Relaxed structures from a DFT study of these cases, among others:
- dicarbonyl(cyclopentadienyl)(ethyl)ruthenium adsorbed on a full inhibitor layer of (dimethylamino)trimethylsilane (bound by SiMe3(NMe2) + H* → SiC3H9* + C2H7N; 2.8 per nm²) on amorphous SiO2 with 4.1 OH per nm²
- the reaction O-H* + RuCpEt(CO)2 → O-RuEt(CO)2* + CpH (RuCpEt(CO)2 = dicarbonyl(cyclopentadienyl)(ethyl)ruthenium) at a full inhibitor layer of (dimethylamino)trimethylsilane (bound by SiMe3(NMe2) + H* → SiC3H9* + C2H7N; 2.8 per nm²) on amorphous SiO2 with 4.1 OH per nm²
- the reaction O-H* + RuCpEt(CO)2 → O-Ru(C5H5)(CO)2* + C2H6 (RuCpEt(CO)2 = dicarbonyl(cyclopentadienyl)(ethyl)ruthenium) at a full inhibitor layer of (dimethylamino)trimethylsilane (bound by SiMe3(NMe2) + H* → SiC3H9* + C2H7N; 2.8 per nm²) on amorphous SiO2 with 4.1 OH per nm²
- the reaction O-[C3H9Si]* + RuCpEt(CO)2 → O-Ru(C5H5)(CO)2* + [C3H9Si]Et (RuCpEt(CO)2 = dicarbonyl(cyclopentadienyl)(ethyl)ruthenium) at a full inhibitor layer of (dimethylamino)trimethylsilane (bound by SiMe3(NMe2) + H* → SiC3H9* + C2H7N; 2.8 per nm²) on amorphous SiO2 with 4.1 OH per nm²
- the reaction RuCpEt(CO)2 → Ru(C5H5)Et(CO)* + CO (RuCpEt(CO)2 = dicarbonyl(cyclopentadienyl)(ethyl)ruthenium) at a full inhibitor layer of (dimethylamino)trimethylsilane (bound by SiMe3(NMe2) + H* → SiC3H9* + C2H7N; 2.8 per nm²) on amorphous SiO2 with 4.1 OH per nm²
- dicarbonyl(cyclopentadienyl)(ethyl)ruthenium adsorbed on a full inhibitor layer of (dimethylamino)trimethylsilane (bound by SiMe3(NMe2) + H* → SiC3H9* + C2H7N; 2.8 per nm²), less one molecule per cell, on amorphous SiO2 with 4.1 OH per nm²
- the reaction O-H* + RuCpEt(CO)2 → O-RuEt(CO)2* + CpH (RuCpEt(CO)2 = dicarbonyl(cyclopentadienyl)(ethyl)ruthenium) at a full inhibitor layer of (dimethylamino)trimethylsilane (bound by SiMe3(NMe2) + H* → SiC3H9* + C2H7N; 2.8 per nm²), less one molecule per cell, on amorphous SiO2 with 4.1 OH per nm²
- the reaction RuCpEt(CO)2 → Ru(C5H5)Et(CO)* + CO (RuCpEt(CO)2 = dicarbonyl(cyclopentadienyl)(ethyl)ruthenium) at a full inhibitor layer of (dimethylamino)trimethylsilane (bound by SiMe3(NMe2) + H* → SiC3H9* + C2H7N; 2.8 per nm²), less one molecule per cell, on amorphous SiO2 with 4.1 OH per nm²

They can include metastable forms and reference structures, such as a clean host or a free molecule. Learned potentials proposed many of the starting structures, and made any amorphous part.

A slab (C18H46O62RuSi32), relaxed in r2SCAN+rVV10 with the first 34 atoms held:
159
Lattice="12.0481 0 0 -0.1842 12.0409 0 0 0 30" pbc="T T F"
H 6.495 8.504 6
H 1.397 2.37 6.221
H 5.891 4.253 6.189
H 11.44 11.547 6.236
O 0.269 11.591 6.618
O 0.771 2.226 6.933
O 8.161 3.645 7.092
H 10.633 4.226 7.212
Si 6.606 3.958 7.436
Si 6.571 8.685 7.449
Si 0.771 0.764 7.654
O 7.192 10.182 7.744
H 2.94 4.14 7.884
Si 9.444 3.98 8.027
O 5.941 2.668 8.148
O 7.549 7.546 8.092
O 5.076 8.57 8.086
O 2.237 0.405 8.21
O 6.488 5.182 8.481
O 9.145 0.083 8.704
O 11.695 0.874 8.784
O 9.067 5.368 8.81
O 3.884 10.753 8.875
O 9.703 2.679 8.951
Si 7.654 6.183 8.968
Si 7.948 10.878 9.001
Si 3.326 0.06 9.346
Si 10.2 1.178 9.301
Si 4.285 9.267 9.312
O 8.806 9.659 9.647
O 2.968 8.441 9.835
O 6.863 11.426 10.101
O 5.329 9.28 10.562
O 2.308 11.819 10.685
Si 3.015 4.301 9.326
O 3.052 5.897 9.443
O 4.472 1.159 9.661
Si 5.357 2.514 9.657
O 4.373 3.737 9.991
O 1.797 3.619 10.15
O 7.286 6.453 10.515
Si 2.867 7.016 10.561
O 6.541 2.639 10.761
O 10.333 1.098 10.907
O 1.418 6.768 11.243
Si 9.207 9.477 11.213
O 11.735 3.271 11.548
O 10.688 10.009 11.505
O 4.141 7.035 11.58
Si 1.302 3.321 11.667
O 9.003 7.959 11.705
Si 7.111 11.476 11.721
O 9.038 3.185 11.753
Si 10.448 2.371 11.917
Si 7.666 7.077 11.943
Si 4.971 8.404 11.918
Si 7.597 2.462 11.971
Si 1.992 0.292 12.129
O 7.898 0.879 12.068
O 8.198 10.366 12.093
O 1.968 1.927 12.203
O 0.305 11.833 12.362
O 6.408 7.965 12.531
O 1.706 4.578 12.643
Si 1.18 6.126 12.717
Si 11.381 10.64 12.824
O 5.913 11.222 12.787
O 3.988 9.255 12.874
O 7.972 5.947 13.046
O 11.712 6.156 13.287
O 2.73 11.613 13.259
O 10.694 1.875 13.423
O 7.061 2.867 13.447
O 0.196 9.399 13.407
O 1.944 7.211 13.673
O 10.311 11.314 13.855
Si 3.351 10.281 13.955
Si 1.136 8.472 14.347
Si 5.924 11.324 14.433
Si 10.212 0.762 14.494
Si 8.342 6.158 14.619
O 9.703 7.04 14.701
O 6.079 0.848 14.825
O 8.659 1.13 14.807
Si 7.259 1.942 14.784
Si 11.229 6.538 14.815
H 6.639 7.565 14.835
H 4.228 3.612 14.95
O 2.277 9.481 14.884
H 5.195 5.093 15.024
O 4.515 10.732 14.958
H 1.943 1.734 15.057
O 7.115 10.524 15.146
H 0.936 3.155 15.392
O 8.734 4.793 15.38
O 7.115 6.914 15.362
O 0.128 7.745 15.391
C 4.653 4.36 15.625
H 8.072 4.144 15.704
C 1.446 2.302 15.849
O 11.394 5.271 15.806
O 11.011 0.885 15.862
H 10.566 4.77 15.888
O 7.076 2.904 16.071
H 3.82 4.879 16.108
H 9.976 10.218 16.298
H 9.293 8.595 16.356
H 2.227 2.702 16.501
H 1.189 11.114 16.504
Si 0.258 1.257 16.826
C 9.25 9.583 16.81
Si 7.555 10.318 16.758
Si 5.754 3.576 16.899
H 1.113 6.016 17.114
H 2.997 7.95 17.066
H 6.185 8.262 17.126
H 4.508 1.44 17.172
H 8.579 0.558 17.338
C 0.847 11.696 17.363
H 6.825 0.458 17.534
H 6.943 5.653 17.55
C 6.272 9.247 17.584
H 5.291 9.73 17.565
C 7.576 11.952 17.654
C 4.839 2.25 17.827
C 1.913 6.147 17.825
C 2.888 7.177 17.813
H 11.87 8.257 17.929
H 9.572 9.49 17.851
H 0.143 11.078 17.926
H 11.298 3.201 17.994
H 1.714 11.872 18.005
C 6.533 4.785 18.069
C 11.635 2.201 18.283
H 3.948 2.699 18.279
H 11.155 5.865 18.451
H 9.797 6.982 18.493
H 5.434 1.824 18.637
H 7.339 4.306 18.632
H 6.551 9.103 18.633
H 10.79 1.675 18.733
H 7.699 11.754 18.723
H 5.793 5.148 18.785
C 2.125 5.342 18.972
C 10.749 6.729 18.979
C 3.73 6.993 18.96
C 11.7 7.914 18.951
H 0.349 2.315 19.058
H 4.573 7.611 19.226
H 1.541 4.48 19.257
H 11.273 8.75 19.509
C 3.262 5.865 19.673
Ru 1.62 7.456 19.701
H 10.519 6.415 19.999
C 1.822 9.244 20.111
O 1.982 10.355 20.372
H 3.682 5.47 20.586
C 0.834 7.164 21.348
O 0.355 6.963 22.375

A slab (C9H36O60Si32), relaxed in r2SCAN+rVV10 with the first 34 atoms held:
137
Lattice="12.0481 0 0 -0.1842 12.0409 0 0 0 27.5" pbc="T T F"
H 6.495 8.504 6
H 1.397 2.37 6.221
H 5.891 4.253 6.189
H 11.44 11.547 6.235
O 0.269 11.591 6.618
O 0.771 2.226 6.933
O 8.161 3.645 7.092
H 10.633 4.226 7.212
Si 6.606 3.958 7.436
Si 6.571 8.685 7.449
Si 0.771 0.764 7.654
O 7.192 10.182 7.743
H 2.94 4.14 7.884
Si 9.444 3.98 8.027
O 5.941 2.668 8.148
O 7.549 7.546 8.092
O 5.076 8.57 8.086
O 2.237 0.405 8.21
O 6.488 5.182 8.481
O 9.145 0.083 8.704
O 11.695 0.874 8.784
O 9.067 5.368 8.81
O 3.884 10.753 8.875
O 9.703 2.679 8.951
Si 7.654 6.183 8.968
Si 7.948 10.878 9
Si 3.326 0.06 9.347
Si 10.2 1.178 9.301
Si 4.285 9.267 9.312
O 8.806 9.659 9.647
O 2.968 8.441 9.835
O 6.863 11.426 10.101
O 5.329 9.28 10.562
O 2.308 11.819 10.685
Si 3.013 4.302 9.327
O 3.041 5.898 9.452
O 4.471 1.16 9.661
Si 5.356 2.515 9.656
O 4.374 3.74 9.991
O 1.796 3.615 10.149
O 7.289 6.453 10.515
Si 2.86 7.019 10.569
O 6.542 2.637 10.758
O 10.337 1.099 10.907
Si 9.212 9.479 11.212
O 1.414 6.774 11.259
O 10.693 10.013 11.501
O 11.739 3.275 11.556
O 4.138 7.038 11.584
O 9.042 3.186 11.745
Si 1.307 3.325 11.669
O 9.008 7.961 11.704
Si 7.114 11.476 11.719
Si 10.452 2.374 11.916
Si 7.671 7.078 11.943
Si 4.971 8.406 11.919
Si 7.601 2.463 11.965
Si 1.994 0.294 12.13
O 7.899 0.88 12.072
O 8.203 10.368 12.091
O 1.971 1.929 12.202
O 0.31 11.832 12.373
O 6.41 7.962 12.531
O 1.718 4.582 12.642
Si 1.185 6.129 12.737
Si 11.379 10.64 12.827
O 5.915 11.216 12.781
O 3.991 9.257 12.878
O 7.985 5.95 13.046
O 11.728 6.133 13.334
O 2.741 11.623 13.256
O 10.69 1.877 13.424
O 7.07 2.877 13.439
O 0.182 9.396 13.418
O 1.946 7.223 13.685
O 10.298 11.316 13.847
Si 3.352 10.287 13.955
Si 1.133 8.482 14.363
Si 5.928 11.325 14.427
Si 10.209 0.762 14.493
Si 8.352 6.158 14.62
H 4.242 3.522 14.67
O 9.714 7.035 14.717
O 6.084 0.853 14.804
O 8.664 1.151 14.829
Si 7.258 1.952 14.776
H 5.201 5.004 14.781
H 6.63 7.545 14.818
H 1.889 1.806 14.939
Si 11.244 6.539 14.86
O 2.27 9.505 14.883
O 4.519 10.74 14.956
O 7.122 10.535 15.146
H 0.803 3.189 15.171
C 4.609 4.289 15.357
O 8.725 4.788 15.386
O 7.116 6.909 15.355
O 0.134 7.759 15.415
C 1.369 2.41 15.687
H 8.046 4.16 15.713
H 3.736 4.821 15.747
O 11.024 0.859 15.856
H 10.569 4.777 15.926
O 11.39 5.293 15.876
O 7.027 2.917 16.058
H 2.131 2.909 16.289
H 9.285 8.625 16.323
H 9.973 10.247 16.386
H 1.34 11.294 16.558
Si 5.61 3.554 16.741
Si 0.262 1.375 16.762
C 9.231 9.583 16.835
Si 7.534 10.319 16.765
H 4.402 1.389 16.933
H 6.191 8.251 17.114
H 8.551 0.56 17.351
C 0.961 11.902 17.383
H 6.794 0.461 17.533
H 6.734 5.638 17.471
H 5.25 9.705 17.481
C 4.674 2.201 17.61
C 6.238 9.244 17.56
C 7.545 11.954 17.662
H 11.118 3.27 17.826
H 9.516 9.427 17.88
H 2 0.134 18.008
H 3.751 2.616 18.026
C 6.195 4.825 17.959
H 0.297 11.273 17.981
C 11.615 2.363 18.177
H 5.245 1.785 18.443
H 5.344 5.264 18.486
H 6.464 9.121 18.623
H 10.888 1.774 18.742
H 6.852 4.372 18.706
H 7.66 11.758 18.733
H 0.356 2.671 18.868

A slab (C9H36O60Si32), relaxed in r2SCAN+rVV10 with the first 34 atoms held:
137
Lattice="12.0481 0 0 -0.1842 12.0409 0 0 0 27.5" pbc="T T F"
H 6.495 8.504 6
H 1.397 2.37 6.221
H 5.891 4.253 6.189
H 11.44 11.547 6.235
O 0.269 11.591 6.618
O 0.771 2.226 6.933
O 8.161 3.645 7.092
H 10.633 4.226 7.212
Si 6.606 3.958 7.436
Si 6.571 8.685 7.449
Si 0.771 0.764 7.654
O 7.192 10.182 7.743
H 2.94 4.14 7.884
Si 9.444 3.98 8.027
O 5.941 2.668 8.148
O 7.549 7.546 8.092
O 5.076 8.57 8.086
O 2.237 0.405 8.21
O 6.488 5.182 8.481
O 9.145 0.083 8.704
O 11.695 0.874 8.784
O 9.067 5.368 8.81
O 3.884 10.753 8.875
O 9.703 2.679 8.951
Si 7.654 6.183 8.968
Si 7.948 10.878 9
Si 3.326 0.06 9.347
Si 10.2 1.178 9.301
Si 4.285 9.267 9.312
O 8.806 9.659 9.647
O 2.968 8.441 9.835
O 6.863 11.426 10.101
O 5.329 9.28 10.562
O 2.308 11.819 10.685
Si 3.013 4.302 9.327
O 3.041 5.898 9.452
O 4.472 1.16 9.661
Si 5.356 2.515 9.656
O 4.373 3.74 9.991
O 1.795 3.616 10.148
O 7.29 6.453 10.516
Si 2.86 7.019 10.569
O 6.542 2.638 10.758
O 10.337 1.1 10.907
Si 9.212 9.48 11.212
O 1.414 6.775 11.259
O 10.693 10.014 11.502
O 11.738 3.276 11.556
O 4.138 7.038 11.584
O 9.041 3.187 11.745
Si 1.306 3.326 11.668
O 9.008 7.962 11.704
Si 7.114 11.476 11.719
Si 10.451 2.374 11.916
Si 7.671 7.079 11.943
Si 4.971 8.406 11.919
Si 7.601 2.464 11.965
Si 1.994 0.294 12.13
O 7.899 0.88 12.072
O 8.203 10.368 12.091
O 1.97 1.929 12.2
O 0.31 11.832 12.373
O 6.41 7.962 12.531
O 1.717 4.583 12.642
Si 1.185 6.13 12.737
Si 11.379 10.64 12.828
O 5.916 11.215 12.782
O 3.991 9.258 12.878
O 7.987 5.951 13.046
O 11.727 6.134 13.334
O 2.741 11.624 13.255
O 10.689 1.878 13.424
O 7.07 2.878 13.44
O 0.182 9.396 13.418
O 1.946 7.224 13.684
O 10.298 11.317 13.847
Si 3.353 10.287 13.955
Si 1.133 8.482 14.363
Si 5.928 11.326 14.427
Si 10.209 0.763 14.493
Si 8.353 6.159 14.621
H 4.247 3.53 14.664
O 9.714 7.036 14.718
O 6.085 0.853 14.804
O 8.664 1.152 14.829
Si 7.258 1.953 14.776
H 5.201 5.014 14.782
H 6.631 7.547 14.819
H 1.891 1.807 14.933
Si 11.244 6.54 14.86
O 2.27 9.505 14.882
O 4.519 10.74 14.957
O 7.122 10.535 15.147
H 0.804 3.189 15.166
C 4.611 4.295 15.355
O 8.725 4.789 15.386
O 7.116 6.91 15.355
O 0.135 7.76 15.415
C 1.371 2.41 15.681
H 8.047 4.162 15.712
H 3.737 4.823 15.746
O 11.025 0.862 15.856
H 10.57 4.778 15.926
O 11.39 5.294 15.876
O 7.026 2.918 16.058
H 2.133 2.911 16.282
H 9.289 8.629 16.324
H 9.971 10.252 16.386
H 1.34 11.292 16.552
Si 5.61 3.558 16.739
Si 0.266 1.376 16.759
C 9.231 9.587 16.837
Si 7.533 10.319 16.766
H 4.401 1.394 16.929
H 6.194 8.247 17.116
H 8.542 0.563 17.349
C 0.965 11.901 17.378
H 6.787 0.458 17.536
H 6.735 5.641 17.471
H 5.249 9.699 17.478
C 4.672 2.206 17.607
C 6.238 9.241 17.559
C 7.54 11.955 17.663
H 11.134 3.275 17.83
H 9.518 9.432 17.881
H 2.007 0.133 17.999
H 3.747 2.62 18.02
C 6.195 4.829 17.958
H 0.303 11.274 17.979
C 11.624 2.364 18.177
H 5.24 1.79 18.441
H 5.342 5.269 18.481
H 6.461 9.121 18.623
H 10.894 1.777 18.74
H 6.847 4.376 18.708
H 7.659 11.76 18.733
H 0.367 2.663 18.869

A slab (C18H46O62RuSi32), relaxed in r2SCAN+rVV10 with the first 34 atoms held:
159
Lattice="12.0481 0 0 -0.1842 12.0409 0 0 0 30" pbc="T T F"
H 6.495 8.504 6
H 1.397 2.37 6.221
H 5.891 4.253 6.189
H 11.44 11.547 6.235
O 0.269 11.591 6.618
O 0.771 2.226 6.933
O 8.161 3.645 7.092
H 10.633 4.226 7.212
Si 6.606 3.958 7.436
Si 6.571 8.685 7.449
Si 0.771 0.764 7.654
O 7.192 10.182 7.744
H 2.94 4.14 7.884
Si 9.444 3.98 8.027
O 5.941 2.668 8.148
O 7.549 7.546 8.092
O 5.076 8.57 8.086
O 2.237 0.405 8.21
O 6.488 5.182 8.481
O 9.145 0.083 8.704
O 11.695 0.874 8.784
O 9.067 5.368 8.81
O 3.884 10.753 8.875
O 9.703 2.679 8.951
Si 7.654 6.183 8.968
Si 7.948 10.878 9.001
Si 3.326 0.06 9.346
Si 10.2 1.178 9.301
Si 4.285 9.267 9.312
O 8.806 9.659 9.647
O 2.968 8.441 9.835
O 6.863 11.426 10.101
O 5.329 9.28 10.562
O 2.308 11.819 10.685
Si 3 4.314 9.333
O 2.987 5.906 9.495
O 4.468 1.167 9.663
Si 5.351 2.523 9.657
O 4.369 3.752 9.984
O 1.786 3.621 10.154
O 7.332 6.465 10.524
Si 2.829 7.036 10.611
O 6.538 2.645 10.764
O 10.343 1.107 10.906
Si 9.239 9.5 11.198
O 1.4 6.797 11.356
O 10.717 10.079 11.396
O 11.764 3.272 11.607
O 4.13 7.049 11.603
O 9.053 3.186 11.732
Si 1.334 3.348 11.689
O 9.053 7.99 11.716
Si 7.129 11.47 11.711
Si 10.462 2.374 11.923
Si 4.988 8.405 11.925
Si 7.613 2.464 11.958
Si 7.724 7.089 11.955
Si 2.028 0.343 12.122
O 7.898 0.878 12.071
O 8.236 10.383 12.087
O 2.05 1.974 12.209
O 0.312 11.962 12.334
O 6.429 7.94 12.53
O 1.76 4.598 12.664
Si 11.438 10.698 12.703
Si 1.197 6.128 12.842
O 5.931 11.168 12.76
O 4.003 9.266 12.881
O 8.103 5.969 13.041
O 0.378 9.487 13.127
O 2.777 11.667 13.24
O 10.666 1.851 13.425
O 7.107 2.862 13.445
O 11.807 6.028 13.588
O 1.944 7.268 13.758
O 10.333 11.263 13.768
Si 3.373 10.325 13.938
H 4.362 3.146 14.324
Si 1.137 8.613 14.252
Si 5.958 11.283 14.401
Si 10.228 0.685 14.454
H 5.054 4.757 14.549
Si 8.458 5.983 14.635
O 6.127 0.812 14.744
Si 7.298 1.913 14.762
H 6.574 7.149 14.839
O 8.696 1.094 14.858
O 9.777 6.871 14.924
O 2.26 9.595 14.866
H 0.39 3.349 14.999
O 4.543 10.74 14.953
C 4.519 3.948 15.05
Si 11.37 6.62 15.092
O 7.143 10.485 15.125
O 8.813 4.53 15.222
O -0.019 8.126 15.249
H 3.53 4.321 15.33
H 1.684 2.189 15.356
O 7.16 6.622 15.393
H 8.121 4.057 15.717
O 11.117 0.695 15.784
C 0.918 2.83 15.803
O 6.974 2.826 16.07
H 9.371 8.682 16.221
O 3.608 6.98 16.268
H 1.411 3.605 16.394
O 11.864 5.786 16.355
Si 5.432 3.336 16.548
H 9.965 10.321 16.49
H 4.474 1.045 16.685
Si 7.513 10.23 16.741
Si 11.773 1.819 16.807
C 2.599 6.783 16.774
C 9.24 9.576 16.829
H 6.245 8.095 17.001
H 9.422 2.504 17.058
C 4.489 1.927 17.328
H 10.473 3.889 17.284
H 8.392 0.488 17.406
H 6.217 5.534 17.372
H 5.241 9.503 17.376
H 3.447 2.228 17.47
C 10.36 2.827 17.514
C 6.244 9.077 17.473
H 6.644 0.293 17.577
H 8.288 6.824 17.605
H 1.406 0.244 17.708
C 7.42 11.832 17.694
C 5.716 4.669 17.81
C 0.626 8.261 17.79
Ru 1.119 6.463 17.87
H 9.489 9.324 17.864
O 0.408 9.377 17.934
C 0.61 0.859 18.135
H 4.756 5.005 18.206
H 9.913 6.508 18.184
H 4.89 1.641 18.303
H 8.691 5.249 18.276
C 8.856 6.322 18.388
H 6.45 8.936 18.538
H 10.242 2.694 18.593
H 2.554 3.892 18.613
H 6.314 4.299 18.646
H 11.968 0.19 18.656
H 7.545 11.61 18.759
H 1.062 1.519 18.882
H 11.937 3.897 18.884
C 1.958 4.681 19.044
C 0.557 4.668 19.224
C 2.445 5.932 19.554
H 3.474 6.254 19.583
C 0.151 5.876 19.847
C 8.43 6.812 19.764
H 7.358 6.669 19.916
H 8.637 7.877 19.892
H 11.194 6.146 20.126
C 1.332 6.663 20.053
H 1.376 7.636 20.517
H 8.94 6.277 20.57

A slab (C16H40O62RuSi32), relaxed in r2SCAN+rVV10 with the first 34 atoms held:
151
Lattice="12.0481 0 0 -0.1842 12.0409 0 0 0 30" pbc="T T F"
H 6.495 8.504 6
H 1.397 2.37 6.221
H 5.891 4.253 6.189
H 11.44 11.547 6.235
O 0.269 11.591 6.618
O 0.771 2.226 6.933
O 8.161 3.645 7.092
H 10.633 4.226 7.212
Si 6.606 3.958 7.436
Si 6.571 8.685 7.449
Si 0.771 0.764 7.654
O 7.192 10.182 7.744
H 2.94 4.14 7.884
Si 9.444 3.98 8.027
O 5.941 2.668 8.148
O 7.549 7.546 8.092
O 5.076 8.57 8.086
O 2.237 0.405 8.21
O 6.488 5.182 8.481
O 9.145 0.083 8.704
O 11.695 0.874 8.784
O 9.067 5.368 8.81
O 3.884 10.753 8.875
O 9.703 2.679 8.951
Si 7.654 6.183 8.968
Si 7.948 10.878 9.001
Si 3.326 0.06 9.346
Si 10.2 1.178 9.301
Si 4.285 9.267 9.312
O 8.806 9.659 9.647
O 2.968 8.441 9.835
O 6.863 11.426 10.101
O 5.329 9.28 10.562
O 2.308 11.819 10.685
Si 3.004 4.306 9.331
O 2.994 5.9 9.479
O 4.468 1.166 9.663
Si 5.353 2.522 9.657
O 4.375 3.752 9.985
O 1.797 3.598 10.149
O 7.303 6.459 10.517
Si 2.837 7.028 10.596
O 6.539 2.644 10.763
O 10.34 1.104 10.907
Si 9.228 9.488 11.204
O 1.406 6.789 11.327
O 10.71 10.037 11.456
O 11.753 3.274 11.573
O 4.137 7.039 11.587
O 9.048 3.187 11.742
Si 1.322 3.329 11.678
O 9.028 7.973 11.704
Si 7.124 11.474 11.715
Si 10.459 2.377 11.919
Si 7.692 7.087 11.943
Si 4.979 8.402 11.916
Si 7.606 2.467 11.963
Si 2.014 0.309 12.131
O 7.897 0.882 12.072
O 8.223 10.377 12.088
O 2.004 1.942 12.215
O 0.317 11.878 12.365
O 6.422 7.965 12.525
O 1.75 4.58 12.648
Si 1.193 6.114 12.805
Si 11.406 10.656 12.779
O 5.93 11.195 12.776
O 3.999 9.258 12.871
O 8.022 5.967 13.045
O 0.261 9.424 13.309
O 2.765 11.637 13.252
O 10.688 1.87 13.424
O 7.086 2.874 13.445
O 11.769 6.051 13.479
O 1.951 7.225 13.74
O 10.307 11.298 13.805
Si 3.37 10.294 13.945
Si 1.139 8.526 14.335
Si 5.945 11.309 14.418
Si 10.216 0.736 14.471
H 4.228 3.328 14.539
Si 8.381 6.15 14.626
H 5.122 4.848 14.663
O 6.099 0.835 14.786
O 8.675 1.133 14.836
Si 7.271 1.938 14.772
O 9.749 6.999 14.784
H 6.7 7.606 14.798
H 1.475 2.261 14.887
O 2.283 9.529 14.871
Si 11.296 6.544 14.996
O 4.541 10.725 14.954
O 7.143 10.525 15.142
C 4.535 4.119 15.228
O 7.151 6.951 15.341
O 8.656 4.773 15.393
O 0.079 7.922 15.383
H 3.626 4.622 15.572
H 7.937 4.173 15.662
O 11.04 0.778 15.833
H 0.534 3.492 15.752
C 1.163 2.605 15.878
O 6.987 2.879 16.066
O 11.556 5.464 16.124
H 1.742 11.541 16.15
H 9.455 8.761 16.169
H 10.039 10.413 16.312
H 2.068 2.902 16.411
Si 5.508 3.456 16.666
C 9.349 9.683 16.739
Si 7.614 10.334 16.74
Si 0.275 1.242 16.764
H 4.388 1.248 16.871
H 6.353 8.217 17.136
C 1.195 11.821 17.05
H 8.573 0.59 17.345
H 6.463 5.628 17.372
H 0.631 10.943 17.374
H 6.823 0.439 17.549
C 4.623 2.076 17.543
H 8.765 6.847 17.455
C 6.399 9.206 17.59
H 5.396 9.64 17.564
C 7.59 11.958 17.659
H 2.121 0.003 17.823
H 9.156 4.201 17.765
H 9.675 9.501 17.767
C 5.946 4.804 17.867
H 3.685 2.454 17.957
C 0.558 7.458 18.056
H 10.805 2.53 18.191
Ru 11.541 5.936 18.153
O 1.19 8.41 18.151
H 5.03 5.208 18.308
C 9.307 6.377 18.261
H 5.213 1.69 18.377
C 11.554 1.759 18.38
C 9.495 4.964 18.448
C 1.035 4.943 18.451
H 6.677 9.084 18.641
O 1.98 4.355 18.741
H 6.572 4.433 18.681
H 7.724 11.75 18.725
H 11.05 0.905 18.841
H 0.239 2.147 19.09
C 9.95 7.039 19.33
H 10.005 8.107 19.47
C 10.246 4.776 19.625
H 10.569 3.827 20.024
C 10.57 6.061 20.165
H 11.119 6.252 21.073

A slab (C18H46O62RuSi32), relaxed in r2SCAN+rVV10 with the first 34 atoms held:
159
Lattice="12.0481 0 0 -0.1842 12.0409 0 0 0 30" pbc="T T F"
H 6.495 8.504 6
H 1.397 2.37 6.221
H 5.891 4.253 6.189
H 11.44 11.547 6.235
O 0.269 11.591 6.618
O 0.771 2.226 6.933
O 8.161 3.645 7.092
H 10.633 4.226 7.212
Si 6.606 3.958 7.436
Si 6.571 8.685 7.449
Si 0.771 0.764 7.654
O 7.192 10.182 7.744
H 2.94 4.14 7.884
Si 9.444 3.98 8.027
O 5.941 2.668 8.148
O 7.549 7.546 8.092
O 5.076 8.57 8.086
O 2.237 0.405 8.21
O 6.488 5.182 8.481
O 9.145 0.083 8.704
O 11.695 0.874 8.784
O 9.067 5.368 8.81
O 3.884 10.753 8.875
O 9.703 2.679 8.951
Si 7.654 6.183 8.968
Si 7.948 10.878 9.001
Si 3.326 0.06 9.346
Si 10.2 1.178 9.301
Si 4.285 9.267 9.312
O 8.806 9.659 9.647
O 2.968 8.441 9.835
O 6.863 11.426 10.101
O 5.329 9.28 10.562
O 2.308 11.819 10.685
Si 3.008 4.301 9.331
O 3.007 5.896 9.472
O 4.467 1.165 9.661
Si 5.355 2.517 9.656
O 4.375 3.746 9.989
O 1.797 3.603 10.155
O 7.309 6.464 10.515
Si 2.851 7.026 10.584
O 6.543 2.628 10.757
O 10.352 1.102 10.906
Si 9.184 9.486 11.225
O 1.414 6.785 11.308
O 10.654 10.049 11.521
O 11.753 3.274 11.595
O 4.134 7.039 11.59
O 9.054 3.178 11.717
Si 1.321 3.321 11.681
O 9.016 7.968 11.731
Si 7.098 11.496 11.71
Si 10.459 2.368 11.929
Si 4.992 8.395 11.922
Si 7.614 2.466 11.956
Si 7.685 7.067 11.961
Si 1.989 0.295 12.121
O 7.92 0.883 12.077
O 8.155 10.362 12.099
O 1.992 1.928 12.214
O 0.294 11.863 12.359
O 6.421 7.94 12.524
O 1.758 4.573 12.653
O 5.842 11.304 12.715
Si 1.207 6.111 12.778
Si 11.38 10.663 12.825
O 4.023 9.252 12.893
O 8.011 5.899 13.008
O 2.721 11.6 13.239
O 10.702 1.832 13.425
O 7.084 2.901 13.424
O 11.781 6.066 13.442
O 0.236 9.424 13.357
O 1.955 7.215 13.733
Si 3.363 10.287 13.946
O 10.34 11.309 13.912
Si 1.137 8.507 14.34
O 9.459 4.199 14.443
Si 5.896 11.392 14.356
Si 10.197 0.766 14.524
H 4.337 2.977 14.518
Si 8.682 5.633 14.455
H 4.89 4.641 14.715
O 6.099 0.9 14.785
H 1.785 1.111 14.828
Si 7.281 2.007 14.78
O 9.73 6.84 14.793
O 8.658 1.159 14.862
O 2.293 9.497 14.884
O 4.506 10.808 14.944
H 10.245 4.162 15.012
Si 11.311 6.5 14.973
O 7.113 10.556 14.966
C 4.408 3.803 15.23
O 0.087 7.867 15.397
H 3.389 4.1 15.47
H 1.323 2.634 15.579
O 7.56 5.613 15.621
C 1.631 1.604 15.788
O 10.964 0.926 15.924
H 7.408 4.698 15.913
H 9.646 9.078 15.905
O 11.577 5.353 16.046
H 6.588 7.678 15.984
O 6.964 2.95 16.061
H 1.725 5.746 16.066
H 0.143 10.369 16.201
H 2.599 1.623 16.289
Si 7.399 9.976 16.499
H 9.703 10.733 16.524
H 5.31 8.727 16.622
C 9.228 9.758 16.647
Si 5.445 3.311 16.698
C 6.364 8.449 16.721
Si 0.317 0.743 16.775
H 3.213 6.248 16.843
H 4.623 0.978 17.019
C 2.193 5.884 17.043
C 0.466 10.971 17.049
H 9.565 6.897 17.169
H 1.53 10.782 17.214
H 2.577 3.685 17.502
H 5.939 5.645 17.454
H 7.519 0.173 17.588
H 9.493 9.396 17.641
C 4.813 1.843 17.654
H 1.26 7.873 17.661
H 6.503 8.008 17.711
O 9.171 3.277 17.849
C 6.876 11.238 17.768
H 5.793 11.364 17.79
C 10.002 4.067 17.909
C 2.222 4.637 17.861
C 5.72 4.687 17.924
C 1.48 6.851 17.932
H -0.089 10.615 17.922
Ru 11.357 5.275 18.137
H 3.895 2.086 18.196
C 10.014 6.876 18.161
H 10.717 7.711 18.25
H 5.558 1.558 18.401
H 0.046 2.606 18.411
C 0.105 1.518 18.455
H 6.563 4.425 18.57
H 4.843 4.804 18.565
H 7.187 10.905 18.763
H 11.247 1.15 18.942
H 0.956 1.257 19.091
C 1.751 4.889 19.104
H 8.35 7.845 19.107
H 8.255 6.092 19.15
C 1.305 6.286 19.162
C 8.946 6.933 19.227
H 1.706 4.194 19.931
C 11.106 5.026 19.944
H 0.977 6.798 20.056
H 9.356 6.948 20.238
O 10.938 4.83 21.066
